Relaxed structures from a DFT study of interstitial H near the interface of SiO2 on Si0.5Ge0.5(001) strained to Si

They can include metastable forms and reference structures, such as a clean host or a free molecule. Learned potentials proposed many of the starting structures, and made any amorphous part.

A periodic cell (Ge44H7O69Si89, charge -1), relaxed in r2SCAN:
209
Lattice="10.8886 0 0 0 10.8886 0 0.5626 0.159 30.5215" pbc="T T T"
O 2.878 8.13 0.127
O 8.394 2.635 0.245
Si 4.41 4.12 0.631
Si 1.706 7.056 0.591
Si 3.948 9.291 0.628
Si 1.332 1.208 0.709
Si 7.518 7.311 0.746
Si 9.149 9.063 0.725
Si 7.295 1.513 0.759
Si 9.461 3.749 0.843
Si 2.814 5.363 1.864
Ge 5.643 8.198 1.927
Ge 5.732 2.769 2.044
Si 8.325 5.46 1.99
Ge 0.147 8.202 1.958
Si 2.822 10.846 2.004
Si 8.288 10.771 2.091
Ge 0.117 2.595 2.176
Ge 4.231 6.736 3.29
Ge 4.225 1.364 3.362
Si 1.544 4.051 3.389
Ge 9.72 6.763 3.425
Si 1.497 9.523 3.427
Ge 9.624 1.204 3.539
Si 7.034 4.128 3.469
Si 6.889 9.525 3.478
Si 2.908 8.156 4.717
Si 2.895 2.742 4.792
Si 8.336 2.715 4.824
Ge 0.188 5.366 4.839
Ge 5.57 5.402 4.822
Si 8.313 8.17 4.789
Ge 0.15 10.771 4.931
Ge 5.543 10.87 4.868
Ge 1.556 1.349 6.224
Ge 6.979 1.369 6.244
Si 9.681 4.006 6.21
Si 4.208 4.061 6.235
Ge 1.615 6.787 6.176
Ge 6.985 6.799 6.215
Si 4.161 9.489 6.218
Si 9.608 9.452 6.277
Si 8.287 5.299 7.531
Si 2.89 5.405 7.636
Ge 0.212 8.146 7.581
Ge 5.598 8.204 7.625
Si 2.842 10.823 7.625
Si 8.302 10.844 7.643
Ge 0.174 2.728 7.659
Ge 5.591 2.752 7.654
Ge 9.859 6.492 8.798
Ge 4.154 1.363 9.019
Si 1.576 4.06 9.048
Si 1.503 9.512 9.049
Ge 9.628 1.349 9.068
Si 6.985 4.082 9.06
Ge 4.208 6.813 9.056
Si 6.888 9.612 9.05
H 8.937 7.524 9.727
Si 2.896 2.758 10.448
Ge 5.518 10.917 10.45
Si 8.301 2.761 10.475
Ge 0.201 5.323 10.472
Ge 5.614 5.426 10.46
Si 2.856 8.219 10.453
Ge 11.029 10.851 10.471
Si 8.043 8.48 10.672
Ge 1.538 6.793 11.841
Ge 1.556 1.374 11.854
Ge 6.905 1.409 11.882
Si 4.225 4.098 11.868
Si 9.648 4.077 11.884
Ge 6.946 6.821 11.928
Si 4.156 9.586 11.86
Si 9.615 9.58 11.905
Ge 10.968 8.137 13.212
Ge 5.551 8.27 13.233
Si 8.217 10.862 13.228
Ge 11.062 2.75 13.266
Si 2.907 5.432 13.254
Si 8.343 5.433 13.288
Si 2.855 10.906 13.323
Ge 5.564 2.823 13.375
Ge 9.578 1.321 14.551
Si 1.443 9.477 14.569
Si 1.587 4.097 14.651
Ge 4.223 6.887 14.655
Si 6.905 9.562 14.687
Ge 4.167 1.421 14.823
Si 7.011 4.184 14.753
Ge 9.638 6.805 14.763
Si 10.915 10.758 15.862
Si 8.363 2.729 16.017
Si 2.772 8.212 15.998
Ge 11.131 5.413 16.091
Ge 5.796 5.74 16.117
Si 8.262 8.262 16.088
Si 3.017 3.021 16.217
Ge 5.613 10.917 16.188
O 1.077 0.905 16.585
Si 10.088 3.653 17.278
Si 7.31 1.194 17.435
Si 4.222 4.628 17.358
Si 1.823 6.605 17.404
Si 3.977 9.631 17.379
Si 9.432 9.78 17.374
Si 0.803 2.027 17.719
O 2.298 2.675 17.716
Ge 6.939 7.196 17.77
O 3.064 5.661 17.928
O 8.409 10.958 17.933
H 3.082 10.582 18.098
O 5.007 3.991 18.642
H 9.72 4.052 18.651
O 1.106 7.212 18.738
O 9.998 8.987 18.706
O 6.793 2.012 18.758
Si 5.347 8.566 18.892
O 11.226 1.221 19.05
Si 6.314 3.421 19.391
O 7.546 4.486 19.427
Si 10.632 7.688 19.45
O 9.586 6.438 19.479
Si 8.004 6.044 19.649
O 5.957 9.853 19.745
O 4.777 7.537 20.055
Si 10.927 1.248 20.629
O 5.842 3.142 20.9
O 11.044 8.148 20.949
O 9.336 1.185 20.992
O 0.663 2.62 21.182
O 7.742 6.336 21.245
Si 5.651 10.42 21.234
O 4.66 0.803 21.289
O 0.707 10.792 21.261
O 3.255 2.97 21.532
Si 4.72 2.357 21.746
Si 4.58 7.682 21.657
O 1.599 4.982 21.896
Si 10.94 9.45 21.897
O 7.044 10.909 21.867
O 3.053 7.283 22.01
Si 8.602 0.267 22.12
Si 1.778 3.362 22.071
O 4.942 9.214 22.068
O 9.36 9.726 22.157
O 5.532 6.688 22.5
Si 7.029 6.115 22.685
Si 2.341 6.081 22.822
O 7.004 4.554 23.145
O 5.219 2.53 23.282
O 0.798 9.172 23.295
O 8.754 0.988 23.552
O 1.505 2.854 23.578
O 3.48 5.243 23.613
O 1.35 6.692 23.935
O 7.734 6.96 23.877
Si 6.219 3.503 24.109
H 1.97 3.257 24.32
Si 0.684 8.065 24.462
O 10.04 7.751 24.776
Si 8.105 1.209 25.006
O 7.216 2.563 24.965
O 5.356 4.374 25.167
Si 3.928 5.117 25.151
Si 8.604 7.211 25.216
O 7.208 10.794 25.415
O 2.763 4.192 25.807
O 4.039 6.572 25.828
O 1.394 8.608 25.789
O 9.335 1.428 26.031
O 8.752 5.805 26.024
O 7.971 8.356 26.181
O 5.454 8.819 26.192
Si 6.896 9.547 26.416
H 2.854 10.596 26.352
O 0.786 2.661 26.658
Si 4.564 7.657 26.913
Si 2.174 9.436 26.938
Si 2.059 3.547 27.114
Si 10.182 2.22 27.151
O 9.393 3.601 27.489
Si 9 5.18 27.5
O 3.282 8.406 27.562
O 3.152 2.605 27.833
O 5.313 4.149 27.91
O 6.928 10.162 27.917
O 5.44 6.829 28.004
O 1.121 9.958 28.049
O 1.647 4.761 28.081
O 5.408 1.442 28.237
O 10.214 6.024 28.195
O 7.628 5.34 28.329
O 10.372 1.173 28.377
Si 4.602 2.814 28.517
Si 6.043 5.441 28.593
Si 6.176 0.223 28.996
Si 0.609 5.516 29.062
Si 11.039 10.748 29.077
O 9.933 9.714 29.664
O 1.433 6.707 29.776
H 7.773 7.243 29.838
O 5.111 10.205 29.814
O 7.268 0.911 29.956
O 4.457 3.113 30.1
O 10.932 4.445 30.116
H 2.464 2.255 30.218
O 5.766 5.373 30.193
O 0.964 0.306 30.391

A periodic cell (Ge44H7O69Si89, charge -1), relaxed in r2SCAN:
209
Lattice="10.8886 0 0 0 10.8886 0 0.5626 0.159 30.5215" pbc="T T T"
O 2.846 8.176 0.117
O 8.368 2.683 0.231
Si 4.373 4.16 0.626
Si 1.672 7.104 0.579
Si 3.915 9.337 0.62
Si 1.305 1.257 0.697
Si 7.47 7.388 0.726
Si 9.108 9.129 0.712
Si 7.269 1.562 0.752
Si 9.43 3.801 0.829
Si 2.777 5.41 1.861
Si 8.283 5.529 1.948
Ge 0.099 8.255 1.927
Ge 5.598 8.253 1.934
Ge 5.703 2.818 2.031
Si 2.794 10.898 1.99
Si 8.261 10.837 2.103
Ge 0.09 2.651 2.163
Ge 4.203 1.406 3.347
Ge 4.181 6.782 3.294
Si 1.515 4.097 3.39
Si 7.008 4.204 3.424
Ge 9.686 6.809 3.402
Si 1.447 9.571 3.392
Ge 9.593 1.294 3.548
Si 6.861 9.572 3.472
Si 2.822 8.193 4.694
Si 2.873 2.779 4.781
Si 8.303 2.834 4.804
Ge 0.143 5.41 4.837
Ge 5.544 5.447 4.811
Si 8.285 8.208 4.775
Ge 5.515 0.028 4.862
Ge 0.12 10.82 4.911
Ge 1.531 1.387 6.215
Ge 6.948 1.472 6.189
Si 4.18 4.106 6.225
Ge 1.54 6.838 6.204
Ge 6.97 6.832 6.209
Si 4.097 9.518 6.163
Si 9.646 4.083 6.257
Si 9.584 9.495 6.255
Si 8.272 0.067 7.545
Ge 5.494 8.21 7.541
Ge 5.564 2.79 7.648
Si 2.855 5.442 7.633
Si 8.281 5.416 7.625
Ge 11.008 8.193 7.646
Si 2.825 10.852 7.617
Ge 0.147 2.757 7.656
Si 6.709 9.8 8.739
Ge 4.151 1.372 9.006
Ge 9.688 6.714 9.039
Si 1.512 9.524 9.05
Ge 9.628 1.343 9.054
Si 1.561 4.074 9.051
Si 6.983 4.087 9.058
Ge 4.209 6.81 9.059
H 7.598 8.812 9.726
Ge 5.521 10.919 10.434
Si 2.884 2.746 10.452
Si 8.313 2.746 10.468
Ge 11.059 5.345 10.463
Ge 5.608 5.404 10.474
Si 2.861 8.198 10.452
Ge 11.02 10.826 10.478
Si 8.523 7.904 10.688
Si 4.195 9.544 11.845
Ge 1.576 1.326 11.857
Ge 6.944 1.368 11.868
Si 4.244 4.046 11.877
Si 9.671 4.043 11.894
Ge 1.567 6.752 11.852
Si 9.685 9.454 11.907
Ge 7.005 6.698 11.977
Ge 5.603 8.225 13.216
Si 8.234 10.771 13.187
Ge 11.085 2.7 13.27
Si 2.936 5.387 13.266
Ge 11.034 8.088 13.266
Si 2.893 10.857 13.322
Ge 5.591 2.759 13.383
Si 8.357 5.334 13.357
Ge 9.623 1.214 14.515
Ge 4.287 6.826 14.647
Si 1.524 9.413 14.606
Si 1.613 4.05 14.663
Si 6.937 9.511 14.693
Ge 4.193 1.362 14.832
Si 7.041 4.079 14.806
Ge 9.67 6.743 14.779
Si 10.963 10.687 15.872
Si 8.406 2.603 16.011
Si 2.85 8.14 16.021
Ge 11.161 5.361 16.114
Ge 5.838 5.678 16.136
Si 8.295 8.202 16.093
Si 3.049 2.966 16.222
Ge 5.649 10.869 16.197
O 1.097 0.866 16.583
Si 10.109 3.584 17.267
Si 4.259 4.566 17.369
Si 1.867 6.541 17.429
Si 4.021 9.585 17.392
Si 9.471 9.712 17.383
Si 7.357 1.116 17.46
Si 0.833 1.98 17.726
O 2.332 2.621 17.721
Ge 6.971 7.154 17.785
O 3.098 5.588 17.953
O 8.44 10.869 17.965
H 3.101 10.53 18.088
O 5.051 3.92 18.643
H 9.691 3.967 18.629
O 10.044 8.918 18.708
O 6.854 1.962 18.771
O 1.152 7.155 18.763
Si 5.385 8.539 18.911
O 0.367 1.172 19.054
Si 6.361 3.369 19.4
O 7.58 4.447 19.443
O 9.627 6.378 19.5
Si 10.673 7.629 19.468
Si 8.038 6.005 19.659
O 5.991 9.825 19.767
O 4.791 7.515 20.064
Si 10.954 1.216 20.633
O 5.886 3.094 20.908
O 9.362 1.162 20.994
O 11.066 8.111 20.966
O 0.697 2.589 21.176
O 7.754 6.324 21.245
Si 5.671 10.399 21.25
O 4.674 0.779 21.304
O 0.728 10.759 21.268
O 3.286 2.967 21.511
Si 4.742 2.336 21.749
Si 4.586 7.665 21.665
O 1.611 4.962 21.895
Si 10.955 9.421 21.905
O 7.062 10.897 21.881
O 3.055 7.273 22.011
Si 8.623 0.25 22.125
Si 1.809 3.343 22.062
O 4.956 9.194 22.08
O 9.374 9.704 22.157
O 5.535 6.666 22.5
Si 7.036 6.108 22.684
Si 2.344 6.068 22.822
O 7.017 4.549 23.144
O 5.222 2.529 23.288
O 0.803 9.153 23.309
O 8.777 0.979 23.552
O 1.553 2.826 23.569
O 3.491 5.239 23.609
O 1.349 6.673 23.936
O 7.728 6.97 23.871
Si 6.226 3.505 24.109
H 2.003 3.243 24.311
Si 0.681 8.043 24.472
O 10.036 7.73 24.78
Si 8.117 1.214 25.001
O 7.23 2.567 24.957
Si 3.94 5.128 25.148
O 5.365 4.38 25.166
Si 8.59 7.218 25.217
O 7.213 10.806 25.408
O 2.768 4.216 25.806
O 4.049 6.59 25.813
O 1.381 8.584 25.805
O 9.343 1.44 26.027
O 8.711 5.812 26.026
O 7.966 8.373 26.176
O 5.449 8.843 26.182
H 2.822 10.597 26.331
Si 6.893 9.566 26.413
O 0.777 2.703 26.639
Si 4.563 7.678 26.902
Si 2.158 9.438 26.937
Si 10.181 2.249 27.141
Si 2.052 3.578 27.108
O 9.377 3.62 27.483
Si 8.981 5.196 27.502
O 3.281 8.421 27.556
O 3.138 2.629 27.829
O 5.299 4.178 27.909
O 6.915 10.19 27.911
O 5.444 6.855 27.991
O 1.108 9.967 28.05
O 1.639 4.793 28.074
O 5.397 1.474 28.236
O 10.201 6.05 28.174
O 10.387 1.211 28.369
O 7.619 5.354 28.35
Si 4.585 2.843 28.515
Si 6.032 5.467 28.595
Si 6.164 0.251 28.991
Si 0.594 5.55 29.047
Si 11.032 10.778 29.07
O 9.899 9.774 29.65
O 1.413 6.746 29.758
H 7.714 7.329 29.818
O 5.094 10.235 29.805
O 7.254 0.939 29.954
O 4.428 3.149 30.096
O 10.912 4.483 30.102
H 2.42 2.307 30.199
O 5.732 5.413 30.19
O 0.957 0.332 30.385

A periodic cell (Ge44H7O69Si89, charge +1), relaxed in r2SCAN:
209
Lattice="10.8886 0 0 0 10.8886 0 0.5626 0.159 30.5215" pbc="T T T"
O 2.858 8.16 0.13
O 8.374 2.671 0.243
Si 4.385 4.144 0.611
Si 1.684 7.085 0.568
Si 3.929 9.324 0.607
Si 1.307 1.242 0.687
Si 7.277 1.545 0.744
Si 7.488 7.353 0.736
Si 9.124 9.105 0.721
Si 9.444 3.786 0.824
Si 2.789 5.393 1.851
Ge 0.124 8.234 1.936
Ge 5.612 8.231 1.923
Ge 5.714 2.804 2.029
Si 8.304 5.503 1.973
Si 2.805 10.884 1.982
Si 8.272 10.823 2.098
Ge 0.101 2.635 2.163
Ge 4.211 1.396 3.337
Ge 4.197 6.764 3.283
Si 1.526 4.085 3.383
Si 7.013 4.17 3.447
Ge 9.709 6.792 3.408
Si 1.472 9.558 3.396
Ge 9.613 1.265 3.54
Si 6.871 9.555 3.462
Si 2.847 8.171 4.7
Si 2.885 2.77 4.774
Si 8.321 2.782 4.824
Ge 0.164 5.399 4.838
Ge 5.549 5.437 4.813
Si 8.301 8.196 4.769
Ge 5.522 10.901 4.844
Ge 0.142 10.812 4.911
Ge 1.539 1.39 6.208
Ge 6.945 1.424 6.206
Si 4.19 4.091 6.223
Si 9.655 4.075 6.246
Ge 1.563 6.819 6.201
Ge 6.976 6.828 6.2
Si 4.106 9.524 6.162
Si 9.611 9.478 6.249
Ge 5.58 2.783 7.647
Si 2.868 5.426 7.633
Si 8.284 5.407 7.615
Ge 0.155 8.183 7.633
Ge 5.502 8.193 7.555
Si 2.827 10.86 7.612
Si 8.325 10.925 7.584
Ge 0.158 2.752 7.654
Si 6.724 9.772 8.818
Ge 4.162 1.376 8.999
Si 1.563 4.068 9.05
Ge 9.712 6.708 9.007
Si 1.519 9.528 9.044
Ge 9.645 1.362 9.072
Si 6.987 4.088 9.059
Ge 4.2 6.807 9.066
H 7.508 8.69 9.686
Si 2.89 2.745 10.454
Si 8.314 2.759 10.477
Ge 11.071 5.347 10.475
Ge 5.607 5.408 10.468
Si 2.854 8.205 10.454
Ge 5.514 10.937 10.48
Ge 11.045 10.851 10.47
Si 8.532 7.931 10.639
Ge 1.578 1.351 11.869
Ge 6.934 1.411 11.888
Si 9.678 4.048 11.903
Si 4.231 4.066 11.878
Ge 1.556 6.771 11.859
Si 4.174 9.549 11.866
Si 9.655 9.519 11.877
Ge 6.988 6.733 11.956
Ge 10.988 8.096 13.248
Ge 5.597 8.245 13.228
Si 8.215 10.804 13.199
Ge 11.085 2.712 13.285
Si 2.924 5.405 13.271
Si 8.364 5.363 13.347
Si 2.882 10.875 13.337
Ge 5.572 2.789 13.39
Ge 9.614 1.237 14.523
Ge 4.283 6.835 14.646
Si 1.484 9.433 14.585
Si 1.605 4.068 14.672
Si 6.929 9.531 14.702
Ge 4.186 1.384 14.838
Si 7.027 4.116 14.792
Ge 9.655 6.764 14.791
Si 10.949 10.71 15.88
Si 8.394 2.637 16.003
Si 2.823 8.153 15.992
Ge 11.147 5.373 16.118
Ge 5.834 5.705 16.147
Si 8.283 8.226 16.105
Si 3.04 2.985 16.234
Ge 5.629 10.881 16.201
O 1.093 0.895 16.559
Si 10.1 3.596 17.275
Si 4.252 4.587 17.379
Si 1.849 6.567 17.423
Si 3.99 9.594 17.379
Si 9.462 9.739 17.397
Si 7.334 1.146 17.455
Si 0.825 1.985 17.733
O 2.32 2.636 17.721
Ge 6.964 7.176 17.799
O 3.086 5.617 17.927
O 8.426 10.904 17.938
H 3.065 10.548 18.051
O 5.04 3.949 18.648
H 9.67 3.99 18.627
O 1.137 7.196 18.74
O 10.025 8.943 18.712
O 6.832 1.992 18.753
Si 5.354 8.551 18.911
O 0.35 1.161 19.038
Si 6.349 3.392 19.411
O 7.572 4.468 19.423
O 9.622 6.399 19.479
Si 10.664 7.654 19.475
Si 8.041 6.016 19.673
O 5.952 9.851 19.736
O 4.774 7.52 20.05
Si 10.956 1.219 20.632
O 5.884 3.108 20.911
O 9.366 1.169 20.99
O 11.067 8.126 20.965
O 0.709 2.601 21.135
Si 5.663 10.409 21.24
O 4.674 0.793 21.298
O 7.763 6.325 21.251
O 0.736 10.766 21.262
O 3.289 2.981 21.508
Si 4.579 7.667 21.662
Si 4.739 2.346 21.758
O 7.069 10.89 21.844
O 1.609 4.97 21.888
Si 10.963 9.434 21.915
Si 1.805 3.351 22.05
O 3.052 7.274 22.008
Si 8.623 0.256 22.122
O 4.957 9.197 22.061
O 9.382 9.715 22.16
O 5.537 6.665 22.481
Si 7.034 6.106 22.692
Si 2.343 6.069 22.824
O 7.015 4.547 23.146
O 5.225 2.529 23.293
O 0.813 9.157 23.314
O 8.756 0.987 23.547
O 1.53 2.82 23.547
O 3.489 5.238 23.61
O 1.352 6.675 23.939
O 7.722 6.968 23.877
Si 6.227 3.505 24.118
H 1.982 3.221 24.296
Si 0.682 8.043 24.475
O 10.035 7.731 24.773
Si 8.109 1.211 25.003
O 7.226 2.567 24.972
Si 3.935 5.122 25.149
O 5.364 4.382 25.172
Si 8.595 7.213 25.217
O 7.209 10.8 25.41
O 2.769 4.198 25.806
O 4.04 6.579 25.826
O 1.375 8.58 25.815
O 9.338 1.428 26.031
O 8.722 5.805 26.026
O 7.97 8.362 26.183
O 5.45 8.833 26.188
H 2.819 10.596 26.342
Si 6.895 9.554 26.407
O 0.779 2.681 26.65
Si 4.561 7.67 26.905
Si 2.16 9.431 26.94
Si 10.178 2.233 27.142
Si 2.054 3.56 27.104
O 9.383 3.608 27.497
Si 8.984 5.184 27.497
O 3.282 8.417 27.567
O 3.138 2.616 27.84
O 5.3 4.168 27.917
O 6.926 10.174 27.914
O 5.44 6.85 28.004
O 1.644 4.775 28.08
O 1.116 9.952 28.07
O 5.408 1.466 28.239
O 10.198 6.036 28.189
O 10.378 1.194 28.38
O 7.623 5.347 28.353
Si 4.589 2.831 28.51
Si 6.036 5.461 28.588
Si 6.173 0.239 28.978
Si 0.599 5.537 29.04
Si 11.032 10.764 29.07
O 9.909 9.749 29.671
O 1.416 6.733 29.764
H 7.743 7.28 29.83
O 5.105 10.227 29.808
O 7.258 0.916 29.964
O 4.438 3.126 30.102
O 10.932 4.479 30.122
H 2.427 2.296 30.197
O 5.747 5.4 30.194
O 0.944 0.318 30.404

A periodic cell (Ge44H7O69Si89, charge +1), relaxed in r2SCAN:
209
Lattice="10.8886 0 0 0 10.8886 0 0.5626 0.159 30.5215" pbc="T T T"
O 2.862 8.153 0.121
O 8.374 2.665 0.235
Si 4.388 4.142 0.605
Si 1.687 7.08 0.56
Si 3.931 9.316 0.602
Si 1.307 1.232 0.682
Si 7.278 1.539 0.736
Si 7.491 7.344 0.733
Si 9.129 9.099 0.716
Si 9.443 3.781 0.816
Si 2.794 5.393 1.846
Ge 0.132 8.233 1.931
Ge 5.614 8.224 1.921
Ge 5.715 2.797 2.021
Si 8.303 5.492 1.969
Si 2.803 10.873 1.977
Si 8.272 10.817 2.092
Ge 0.102 2.632 2.153
Ge 4.208 1.389 3.326
Ge 4.199 6.76 3.284
Si 1.527 4.083 3.37
Si 7.011 4.157 3.447
Ge 9.704 6.798 3.391
Si 1.485 9.546 3.404
Ge 9.615 1.261 3.53
Si 6.872 9.551 3.459
Si 2.871 8.172 4.722
Si 2.885 2.767 4.761
Si 8.318 2.761 4.825
Ge 0.169 5.415 4.811
Ge 5.549 5.43 4.81
Si 8.297 8.186 4.765
Ge 5.51 10.892 4.836
Ge 0.138 10.804 4.899
Ge 1.551 1.369 6.188
Ge 6.934 1.4 6.206
Si 4.186 4.082 6.217
Si 9.651 4.097 6.207
Ge 1.565 6.814 6.197
Ge 6.965 6.824 6.199
Si 4.147 9.508 6.201
Si 9.614 9.472 6.239
Ge 0.197 2.802 7.588
Ge 5.573 2.774 7.641
Si 2.866 5.418 7.629
Si 8.29 5.413 7.601
Ge 5.57 8.209 7.616
Ge 11.021 8.154 7.627
Si 8.231 10.816 7.581
Si 2.843 10.864 7.613
Ge 9.415 1.571 8.817
Ge 4.188 1.351 9.008
Si 6.946 4.127 9.041
Ge 4.204 6.802 9.048
Ge 9.647 6.751 9.023
Si 1.546 9.483 9.01
Si 1.551 4.084 9.06
Si 6.934 9.533 9.058
H 10.36 0.818 9.919
Si 2.901 2.738 10.438
Si 8.296 8.147 10.385
Ge 5.546 10.882 10.449
Si 8.243 2.808 10.485
Ge 5.588 5.429 10.478
Ge 11.034 5.38 10.454
Si 2.871 8.187 10.456
Ge 0.362 10.613 10.725
Ge 1.644 1.378 11.935
Ge 6.91 1.385 11.875
Si 4.227 4.062 11.875
Si 9.677 4.059 11.884
Ge 1.549 6.763 11.851
Ge 7.013 6.801 11.88
Si 9.561 9.407 11.88
Si 4.182 9.555 11.868
Ge 5.597 8.23 13.216
Si 8.217 10.802 13.193
Ge 11.065 2.715 13.287
Si 2.916 5.399 13.266
Si 8.352 5.399 13.298
Ge 10.973 8.07 13.25
Ge 5.572 2.785 13.383
Si 2.917 10.866 13.376
Ge 9.608 1.23 14.523
Ge 4.278 6.833 14.637
Si 1.47 9.425 14.573
Si 1.598 4.066 14.669
Si 6.919 9.527 14.691
Si 7.03 4.136 14.758
Ge 9.645 6.747 14.798
Ge 4.208 1.388 14.861
Si 10.948 10.706 15.875
Si 8.383 2.645 15.984
Si 2.814 8.149 15.982
Ge 11.139 5.362 16.124
Ge 5.831 5.702 16.134
Si 8.278 8.228 16.098
Si 3.034 2.985 16.233
Ge 5.635 10.869 16.212
O 1.098 0.888 16.554
Si 10.091 3.582 17.271
Si 7.334 1.149 17.448
Si 4.25 4.587 17.373
Si 1.845 6.565 17.418
Si 3.981 9.587 17.375
Si 9.461 9.739 17.392
Si 0.821 1.977 17.728
O 2.312 2.638 17.718
Ge 6.959 7.174 17.79
O 3.087 5.62 17.922
O 8.436 10.916 17.929
H 3.058 10.543 18.048
O 5.038 3.949 18.642
H 9.659 3.973 18.624
O 6.834 1.994 18.747
O 1.134 7.195 18.735
O 10.021 8.942 18.708
Si 5.348 8.545 18.905
O 0.353 1.151 19.034
Si 6.346 3.392 19.405
O 7.567 4.469 19.421
O 9.618 6.398 19.473
Si 10.66 7.653 19.47
Si 8.036 6.017 19.668
O 5.947 9.845 19.729
O 4.77 7.513 20.046
Si 10.955 1.213 20.627
O 5.878 3.105 20.905
O 9.364 1.162 20.983
O 11.064 8.122 20.96
O 0.705 2.597 21.129
O 7.761 6.326 21.246
Si 5.661 10.404 21.234
O 4.672 0.787 21.294
O 0.735 10.762 21.261
O 3.285 2.974 21.508
Si 4.576 7.662 21.657
Si 4.736 2.341 21.753
O 7.067 10.883 21.836
O 1.605 4.966 21.883
Si 10.962 9.43 21.912
Si 1.801 3.346 22.045
O 3.049 7.27 22.003
Si 8.621 0.251 22.115
O 4.955 9.191 22.055
O 9.382 9.711 22.158
O 5.533 6.659 22.475
Si 7.032 6.104 22.687
Si 2.34 6.064 22.819
O 7.014 4.544 23.14
O 5.226 2.524 23.287
O 0.814 9.152 23.309
O 8.753 0.985 23.539
O 1.521 2.817 23.543
O 3.487 5.234 23.604
O 1.35 6.67 23.935
O 7.716 6.966 23.872
Si 6.227 3.501 24.112
H 1.975 3.217 24.292
Si 0.681 8.038 24.47
O 10.032 7.727 24.762
Si 8.108 1.208 24.996
O 7.226 2.564 24.967
Si 3.934 5.117 25.142
O 5.364 4.378 25.166
Si 8.593 7.21 25.21
O 7.208 10.796 25.403
O 2.768 4.193 25.8
O 4.038 6.574 25.82
O 1.37 8.574 25.811
O 9.339 1.423 26.023
O 8.722 5.801 26.018
O 7.971 8.358 26.177
O 5.45 8.827 26.18
H 2.814 10.592 26.334
Si 6.895 9.55 26.4
O 0.779 2.675 26.645
Si 4.56 7.666 26.898
Si 2.158 9.427 26.934
Si 10.177 2.228 27.134
Si 2.054 3.555 27.098
O 9.383 3.604 27.488
Si 8.984 5.18 27.488
O 3.283 8.414 27.56
O 3.138 2.612 27.834
O 5.3 4.164 27.911
O 6.923 10.17 27.906
O 5.439 6.846 27.998
O 1.644 4.77 28.073
O 1.116 9.948 28.066
O 5.407 1.462 28.236
O 10.199 6.033 28.18
O 7.624 5.345 28.344
O 10.375 1.189 28.372
Si 4.589 2.828 28.505
Si 6.037 5.457 28.581
Si 6.173 0.234 28.973
Si 0.599 5.533 29.032
Si 11.029 10.759 29.063
O 9.906 9.743 29.665
O 1.416 6.728 29.758
H 7.746 7.275 29.826
O 5.106 10.223 29.804
O 7.26 0.909 29.957
O 4.436 3.126 30.096
O 10.93 4.476 30.113
H 2.434 2.282 30.193
O 5.751 5.396 30.188
O 0.938 0.314 30.399
